Relaxed structures: amorphous La48Hf35Ti17 oxide

A learned potential made each cell by melting and quenching, and DFT then relaxed it at 0 K.

A cell of the glass, with its volume free (Hf13La18O65Ti6), relaxed in r2SCAN+rVV10:
102
Lattice="11.3348 0 0 0 11.3348 0 0 0 11.3348" pbc="T T T"
O 0.824 1.176 0.104
O 3.704 8.56 0.111
O 9.068 9.14 0.086
Hf 9.661 11.125 0.109
La 2.878 6.057 0.181
Ti 10.959 2.522 0.256
O 7.557 0.087 0.393
La 3.306 1.694 0.47
O 6.479 6.959 0.503
O 9.769 6.031 0.556
O 0.014 10.091 0.691
O 2.216 3.765 0.757
La 7.185 2.511 1.094
O 2.618 10.796 1.127
La 10.944 7.835 1.627
La 7.243 9.144 1.59
O 7.47 4.786 1.667
O 5.261 10.695 1.712
O 10.989 3.493 1.815
O 4.496 5.152 1.805
Ti 3.94 9.505 1.813
O 10.263 0.756 1.884
Hf 0.844 0.133 2.162
O 4.982 2.361 2.154
Ti 1.423 3.907 2.346
O 1.283 5.756 2.291
Hf 6.153 6.238 2.425
O 2.002 1.841 2.623
O 5.108 8.033 2.739
O 7.948 7.147 2.94
La 9.446 4.93 3.004
O 0.941 9.5 2.967
O 8.221 2.639 3.243
Ti 4.497 3.847 3.232
O 8.541 9.979 3.365
O 3.442 9.926 3.562
O 2.753 4.193 3.781
La 4.903 0.478 3.95
O 10.73 6.922 3.936
La 9.234 0.719 4.015
O 5.856 4.863 3.966
O 0.482 0.332 4.255
O 0.288 3.817 4.573
Ti 1.59 9.982 4.595
O 4.591 2.597 4.731
La 1.493 6.081 4.815
La 9.016 8.195 4.936
O 6.931 0.885 5.001
O 8.989 4.641 5.225
La 2.201 2.281 5.322
O 2.248 8.345 5.316
La 4.792 8.129 5.398
La 6.944 3.364 5.505
O 2.758 11.189 5.616
O 6.888 7.152 5.696
O 0.188 9.567 5.939
O 3.797 6.258 6.02
Hf 10.386 3.576 6.119
O 9.213 1.951 6.409
O 5.369 10.41 6.426
O 8.661 10.365 6.634
Hf 7.023 0.13 6.847
O 2.248 4.063 6.994
O 0.525 2.104 7.145
O 9.192 7.448 7.169
La 10.828 0.021 7.317
O 3.902 1.518 7.293
O 1.331 6.646 7.304
Hf 1.411 8.607 7.267
O 7.665 4.474 7.509
Hf 7.529 6.449 7.471
Hf 3.6 10.922 7.498
O 6.588 1.983 7.662
O 10.701 4.448 7.826
Hf 3.265 5.654 7.844
O 3.468 8.735 7.823
O 4.811 4.392 8.171
O 1.701 10.623 8.165
O 6.337 7.904 8.325
Hf 4.852 2.545 8.685
Hf 1.317 3.324 8.658
O 0.004 8.623 8.738
La 8.676 2.939 8.905
O 7.289 11.16 8.921
La 8.618 9.032 9.037
La 11.043 6.333 9.295
O 1.854 5.13 9.417
O 8.494 6.556 9.432
O 4.464 10.655 9.408
O 4.004 6.667 9.504
Hf 4.827 8.471 9.524
O 10.043 11.102 9.492
O 2.929 2.469 9.552
O 11.115 3.443 10.051
Ti 6.236 11.172 10.358
O 5.516 1.667 10.499
O 7.46 3.958 10.478
La 1.595 9.706 10.483
O 6.35 9.349 10.602
O 9.286 1.928 11.123
O 1.019 7.488 11.13
Hf 7.931 5.769 11.197

A cell of the glass, with its volume free (Hf13La18O65Ti6), relaxed in r2SCAN+rVV10:
102
Lattice="11.5167 0 0 0 11.5167 0 0 0 11.5167" pbc="T T T"
O 5.773 9.718 0.013
O 11.464 1.563 0.327
Hf 4.715 7.945 0.251
O 3.383 6.345 0.495
La 1.516 3.24 0.612
La 1.164 7.854 0.748
O 9.168 3.57 0.788
O 3.29 11.068 1.286
O 8.459 8.458 1.363
O 8.196 11.192 1.379
O 6.594 4.456 1.535
O 0.514 10.192 1.816
O 1.135 5.505 1.948
O 5.787 7.616 1.945
Hf 10.057 9.811 1.904
O 3.29 4.028 1.982
O 8.683 5.895 2.101
O 5.125 1.221 2.308
Ti 8.311 3.983 2.251
Ti 2.914 5.789 2.3
O 10.935 8.055 2.493
O 2.679 7.82 2.603
Ti 3.673 0.275 2.863
Hf 7.561 7.408 2.963
O 7.454 2.524 3.206
O 2.288 1.395 3.344
La 5.088 3.573 3.317
La 10.804 5.891 3.301
La 7.066 0.037 3.391
O 9.47 10.521 3.648
O 9.413 3.996 3.843
O 3.689 5.706 4.027
O 4.486 10.622 4.049
O 6.517 6.111 4.117
La 4.617 8.141 4.072
O 7.174 9.148 4.053
La 1.1 9.078 4.241
O 9.095 7.384 4.555
O 4.152 2.429 5.058
Hf 8.235 2.89 5.112
O 0.333 6.759 5.1
Hf 8.978 9.252 5.197
Hf 2.139 1.68 5.341
O 8.057 0.943 5.429
O 6.451 3.724 5.508
O 2.814 8.271 5.511
O 1.843 11.072 5.521
O 10.904 9.663 5.841
O 1.677 3.521 5.964
O 0.111 1.339 6.136
Hf 6.121 5.758 6.054
La 2.222 5.9 6.104
O 5.507 7.601 6.286
O 9.259 3.771 6.653
La 9.885 6.461 6.776
La 3.859 10.305 6.784
Hf 4.792 2.873 6.94
O 3.385 1.221 7.006
O 4.515 4.922 7.016
Hf 0.354 11.04 7.023
O 8.489 8.872 7.065
O 7.535 5.792 7.434
O 6.115 10.489 7.412
O 0.319 5.307 7.503
La 11.431 2.995 7.696
La 7.881 0.302 7.806
O 6.615 2.532 7.833
O 1.724 9.844 7.95
La 6.465 8.364 8.308
O 10.262 10.845 8.339
Hf 8.146 3.874 8.448
O 10.786 7.593 8.509
O 4.04 8.595 8.488
O 1.086 0.993 8.627
O 3.693 3.068 8.655
Ti 2.849 1.394 8.972
O 9.194 2.258 8.993
O 9.738 5.06 9.185
O 1.991 6.879 9.217
Ti 2.429 8.696 9.244
O 3.868 11.462 9.255
Hf 0.155 5.905 9.465
Hf 10.276 9.242 9.488
La 3.794 5.224 9.72
O 7.671 11.243 10.037
O 1.305 4.368 10.108
O 7.164 4.574 10.085
O 8.414 8.4 10.056
O 5.582 6.977 10.337
O 0.626 9.199 10.261
O 2.707 1.606 10.878
O 3.041 8.916 11.036
O 4.598 3.614 11.144
La 9.225 1.363 11.222
La 8.652 6.231 11.181
O 10.901 6.629 11.205
La 4.928 0.497 11.293
O 9.983 10.245 11.336
Ti 6.317 3.629 11.425
Hf 7.752 9.834 11.426
La 1.247 11.25 11.412
O 6.831 1.935 11.451

A cell of the glass, with its volume free (Hf12La16O62Ti7), relaxed in r2SCAN+rVV10:
97
Lattice="11.0898 0 0 0 11.0898 0 0 0 11.0898" pbc="T T T"
O 6.15 1.909 0.191
O 5.183 8.307 0.17
La 3.592 2.092 0.419
O 7.01 6.084 0.37
Hf 6.309 4.12 0.589
O 8.432 8.234 0.705
O 2.036 3.854 1.119
O 6.6 10.162 1.119
O 10.731 10.325 1.132
O 8.443 0.925 1.16
La 9.392 5.745 1.196
O 4.494 5.787 1.246
O 2.816 7.977 1.221
Hf 3.994 9.738 1.339
O 0.186 7.138 1.356
Hf 1.688 5.794 1.535
Ti 6.371 0.809 1.624
Hf 6.557 7.726 1.723
Hf 8.713 10.051 1.697
O 1.716 1.343 1.792
O 8.028 3.755 1.782
O 4.568 0.524 2.025
O 5.156 3.432 2.054
O 10.566 1.966 2.506
O 0.173 4.792 2.627
O 2.534 10.151 2.773
Hf 8.65 2.257 2.894
O 4.945 8.608 2.861
Hf 1.244 3.003 2.965
Hf 0.547 11.031 2.987
O 6.314 6.275 3.105
O 7.717 8.84 3.095
O 2.78 5.84 3.227
O 6.99 1.185 3.291
Hf 4.74 4.98 3.283
O 9.184 6.205 3.545
O 9.507 10.764 3.482
O 3.103 3.246 3.848
La 2.421 8.092 3.912
O 0.504 9.306 4.074
La 3.639 0.888 4.304
O 1.214 1.206 4.415
O 6.179 3.997 4.523
Ti 10.503 5.295 4.536
La 9.667 8.317 4.531
Ti 5.551 9.01 4.62
O 5.694 10.73 4.765
O 0.405 3.72 4.89
O 8.522 2.436 4.96
O 0.585 6.586 5.041
O 4.526 6.043 5.262
La 7.094 6.013 5.513
O 3.916 8.905 5.477
La 7.982 10.965 5.477
La 2.593 4.796 5.683
O 6.928 8.467 5.671
Ti 6.775 2.815 5.797
O 4.884 2.119 5.895
O 9.444 5.567 6.031
La 0.163 2.037 6.612
O 10.021 0.082 6.734
O 9.676 8.599 6.834
O 2.718 0.578 6.988
O 7.064 1.275 6.96
O 2.192 3.014 7.118
O 7.029 4.052 7.077
Ti 3.857 2.076 7.382
O 2.176 6.207 7.531
La 4.034 7.648 7.507
La 10.898 6.633 7.618
O 4.297 3.991 7.722
O 6.429 6.602 7.905
O 11.048 4.216 8.096
Ti 10.03 9.963 8.159
Hf 5.816 4.801 8.681
O 2.758 9.073 8.781
O 4.406 1.171 8.907
O 8.362 10.158 8.911
Hf 2.522 11.058 8.935
O 9.434 1.957 9.114
O 0.462 10.789 9.129
La 7.227 1.195 9.243
La 2.283 4.376 9.218
O 10.434 8.374 9.24
Hf 9.425 3.991 9.259
O 9.216 6.004 9.358
O 4.411 6.263 9.396
La 7.882 7.806 9.487
O 1.882 1.933 9.784
O 7.338 3.82 9.751
O 4.77 3.95 10.325
O 2.086 6.275 10.645
La 0.937 8.73 10.848
O 10.353 3.892 10.948
O 3.012 10.64 10.941
La 10.968 1.516 11.009
Ti 3.959 6.878 11.053

A cell of the glass, with its volume free (Hf13La18O65Ti6), relaxed in r2SCAN+rVV10:
102
Lattice="11.4371 0 0 0 11.4371 0 0 0 11.4371" pbc="T T T"
O 5.81 11.005 0.033
O 1.161 5.25 0.403
O 5.859 6.826 0.473
O 2.934 7.659 0.746
O 8.901 7.432 1.067
O 11.293 10.416 1.062
La 3.575 0.31 1.152
Hf 1.438 9.177 1.198
La 5.858 2.579 1.251
O 3.618 3.283 1.269
La 3.743 5.63 1.625
Ti 6.733 10.617 1.587
La 10.918 6.129 1.746
La 10.694 1.026 1.772
O 1.486 1.734 1.833
O 8.222 3.002 1.767
O 8.565 10.28 1.998
O 5.621 9.307 2.141
O 6.515 0.628 2.544
O 2.6 10.236 2.461
O 6.097 4.37 2.711
La 6.899 7.157 2.681
O 1.03 7.9 2.732
O 9.029 5.374 2.984
O 1.932 4.61 3.058
O 4.231 1.561 3.241
Hf 2.624 2.683 3.237
Ti 7.798 4.077 3.359
O 4.677 6.779 3.363
O 10.269 0.092 3.897
La 3.885 8.961 3.947
Ti 9.082 10.123 3.894
O 7.695 8.634 4.24
O 10.286 8.8 4.246
O 11.404 6.025 4.375
O 7.2 5.674 4.618
Hf 0.684 8.039 4.702
La 5.995 1.147 4.934
O 1.657 1.949 4.893
O 7.8 2.976 4.905
O 3.452 3.841 5.041
Hf 1.652 5.125 4.972
O 5.293 10.428 5.11
O 2.444 6.898 5.189
La 9.206 6.571 5.313
O 1.792 9.558 5.378
O 8.07 10.873 5.387
La 5.128 5.571 5.467
La 0.447 0.14 5.773
O 5.137 7.958 5.897
Hf 6.731 9.241 5.917
O 11.309 7.514 6.598
O 4.583 1.547 6.729
Hf 2.851 2.424 6.664
O 1.453 4.219 6.769
O 9.423 4.765 6.76
O 7.874 7.753 6.85
O 10.269 10.075 6.847
Hf 8.102 3.274 6.979
O 10.15 1.414 7.212
O 7.344 1.368 7.32
O 6.418 4.228 7.306
O 1.874 0.877 7.532
O 3.687 5.858 7.507
La 3.315 8.38 7.463
Hf 8.755 11.327 7.477
Ti 11.066 8.791 7.852
O 7.142 10.002 7.879
Ti 2.334 4.947 8.263
O 3.264 3.329 8.464
O 1.162 9.618 8.455
Ti 7.394 8.026 8.632
O 5.646 7.628 8.714
O 4.047 10.377 8.695
La 10.279 5.366 8.821
O 1.059 6.261 8.8
La 5.575 0.758 8.969
O 8.941 3.208 8.989
O 9.879 8.131 9.048
Hf 10.629 1.762 9.237
La 5.424 5.163 9.187
O 7.818 6.232 9.157
O 0.296 3.503 9.25
Hf 2.266 11.2 9.346
O 9.436 11.354 9.363
O 3.161 7.84 9.587
O 0.777 0.918 10.122
O 3.163 5.173 10.189
O 3.521 1.171 10.319
O 7.494 8.532 10.476
O 6.813 2.075 10.577
Hf 1.814 6.78 10.621
La 1.952 3.046 10.887
La 4.828 8.742 10.856
Hf 8.415 3.263 11.012
O 9.41 5.107 11.133
La 9.685 9.383 11.113
O 10.013 2.036 11.214
O 6.786 4.586 11.163
Hf 7.77 6.433 11.159
O 2.519 10.192 11.165
O 0.258 7.902 11.399

A cell of the glass, with its volume free (Hf13La18O65Ti6), relaxed in r2SCAN+rVV10:
102
Lattice="11.3436 0 0 0 11.3436 0 0 0 11.3436" pbc="T T T"
O 4.907 4.412 0.046
O 5.069 9.766 0.025
La 10.942 0.056 0.068
O 8.095 4.437 0.31
O 1.243 2.279 0.373
Ti 8.095 6.323 0.384
La 7.742 1.771 0.51
O 2.12 5.26 0.553
O 6.471 7.175 0.574
O 8.926 8.226 0.564
Hf 1.407 7.199 0.81
La 3.532 2.831 0.885
O 0.218 8.926 1.143
La 7.106 9.572 1.447
O 9.005 11.139 1.371
O 3.614 0.449 1.556
La 4.529 6.187 1.553
O 2.747 7.862 2.102
La 11.156 3.008 2.192
O 8.753 6.312 2.151
O 0.138 6.42 2.166
O 0.265 0.611 2.298
O 6.245 1.739 2.257
Hf 10.092 7.981 2.285
La 1.966 10.152 2.405
O 8.995 2.199 2.669
O 3.985 3.902 2.843
O 5.513 9.763 3.046
O 7.143 4.521 3.423
O 8.822 9.107 3.396
La 4.856 0.53 3.695
La 9.775 11.334 3.652
Hf 7.328 2.499 3.797
O 1.484 3.749 3.775
Ti 8.688 5.486 3.828
O 5.183 6.429 3.764
O 10.046 4.301 3.991
O 0.212 9.315 3.977
O 9.95 6.948 4.231
Ti 3.185 3.429 4.397
La 0.726 5.885 4.467
O 7.393 0.574 4.606
O 2.888 10.111 4.663
O 5.539 2.964 4.775
La 4.859 8.491 4.801
O 3.119 1.701 4.98
Hf 5.778 4.999 5.03
O 2.463 7.363 5.291
O 10.832 1.648 5.351
O 7.741 6.042 5.371
Hf 9.184 8.331 5.508
O 8.284 3.118 5.575
O 3.614 4.787 5.605
O 7.182 8.785 5.607
Hf 1.373 9.079 5.599
Ti 10.17 3.234 5.858
O 5.198 10.827 5.917
O 9.333 10.286 5.997
Hf 7.184 10.676 6.242
O 11.162 4.695 6.296
O 11.218 7.924 6.381
O 5.381 6.681 6.509
La 3.365 0.398 6.919
Hf 3.345 6.414 6.938
O 6.283 4.366 7.133
O 1.289 10.502 7.061
Hf 7.26 6.242 7.434
O 8.839 7.593 7.423
La 10.508 0.405 7.533
Hf 7.618 2.764 7.479
O 9.745 2.629 7.626
O 3.181 8.352 7.644
O 7.877 0.683 7.667
O 5.575 1.786 7.862
O 1.725 5.79 7.882
O 8.577 4.806 8.118
La 10.781 6.212 8.088
O 6.606 9.833 8.212
O 4.107 5.827 8.802
Hf 6.163 0.266 9.119
O 0.742 1.233 9.136
O 4.139 10.814 9.1
O 6.84 7.086 9.155
La 1.538 9.25 9.209
La 5.102 3.71 9.26
O 10.581 10.019 9.34
La 4.907 8.235 9.428
O 7.518 2.828 9.545
La 8.54 8.896 9.508
O 2.63 3.5 9.707
O 11.284 4.34 9.66
Hf 2.34 5.635 9.851
Ti 0.908 2.781 10.01
Hf 9.2 4.08 9.994
O 0.784 7.1 10.069
O 9.259 6.191 10.251
O 7.538 11.045 10.488
O 5.058 1.327 10.685
O 3.164 7.366 10.751
O 10.001 2.389 11.012
O 2.147 10.479 11.093
Ti 3.939 11.104 11.134

A cell of the glass, with its volume free (Hf13La18O65Ti6), relaxed in r2SCAN+rVV10:
102
Lattice="11.5667 0 0 0 11.5667 0 0 0 11.5667" pbc="T T T"
O 4.954 7.303 0.026
O 2.382 1.699 0.075
O 10.551 9.368 0.054
La 7.149 3.03 0.271
Hf 4.054 9.028 0.376
O 11.088 4.652 0.549
O 2.03 9.246 0.605
O 7.539 5.502 0.843
O 8.003 11.213 0.805
La 1.809 4.122 0.886
Hf 1.818 11.29 1.007
O 5.955 9.715 1.067
O 3.729 0.049 1.438
O 5.486 2.016 1.56
O 9.211 2.319 1.569
O 0.194 0.514 1.832
La 6.24 7.254 1.991
La 9.488 5.063 2.246
O 2.038 5.952 2.204
O 4.086 8.445 2.328
Ti 7.084 10.604 2.365
La 1.079 8.089 2.544
O 2.505 3.264 2.782
O 7.726 9.038 2.85
O 1.943 10.452 2.947
O 10.669 6.76 3.161
La 4.022 1.552 3.328
Ti 9.114 1.757 3.295
O 10.848 9.719 3.354
O 7.909 0.343 3.607
O 7.799 6.27 3.629
O 5.663 10.843 3.674
Hf 0.396 11.313 3.83
O 8.851 3.375 4.012
O 5.074 6.535 4.084
O 10.6 1.32 4.242
La 2.805 5.223 4.265
La 9.385 8.251 4.296
O 4.594 3.646 4.481
O 2.145 7.837 4.585
La 4.331 8.935 4.562
O 2.001 0.984 4.803
Ti 6.626 6.287 4.985
Ti 6.681 11.483 5.272
O 6.023 1.588 5.498
O 6.802 7.994 5.494
O 0.538 10.177 5.612
La 10.371 3.461 5.879
Ti 5.28 3.173 6.041
O 1.238 3.885 6.002
O 6.262 4.864 6.183
O 9.024 5.508 6.271
O 5.498 10.471 6.266
Hf 1.341 8.483 6.355
O 8.122 11.258 6.415
Hf 1.807 1.911 6.488
O 0.313 6.758 6.638
O 9.639 8.567 6.705
O 2.996 5.991 6.805
O 3.723 2.733 6.899
O 11.423 1.659 6.963
O 3.227 8.734 6.983
La 10.798 10.971 7.362
O 8.787 3.029 7.474
La 7.314 9.039 7.54
Hf 10.004 6.784 7.567
Hf 7.641 4.628 7.678
Hf 1.387 5.148 7.712
O 1.989 0.446 7.902
O 6.043 3.097 7.977
O 0.621 9.298 8.101
O 10.949 4.937 8.177
O 8.013 6.618 8.265
Hf 3.721 7.134 8.407
La 4.055 10.576 8.408
La 7.585 1.277 8.519
O 5.522 7.984 8.496
O 2.11 3.472 8.847
O 6.467 10.757 8.876
Hf 4.249 3.419 8.998
O 4.67 5.415 9.019
O 1.872 6.446 9.201
O 9.344 10.587 9.398
O 3.836 1.381 9.454
O 10.252 7.583 9.487
Hf 1.677 1.391 9.723
O 7.693 4.38 9.709
O 3.276 8.684 9.806
La 10.147 3.907 10.118
La 6.589 6.444 10.203
La 0.979 8.492 10.172
O 8.827 1.94 10.344
O 11.506 2.116 10.275
Ti 9.427 8.987 10.334
O 7.624 8.713 10.622
O 1.086 11.201 10.588
O 6.375 1.076 10.691
O 4.615 10.715 10.79
O 4.72 3.345 10.934
Hf 6.682 10.599 10.901
Hf 4.467 1.275 11.49
La 10.191 0.474 11.554
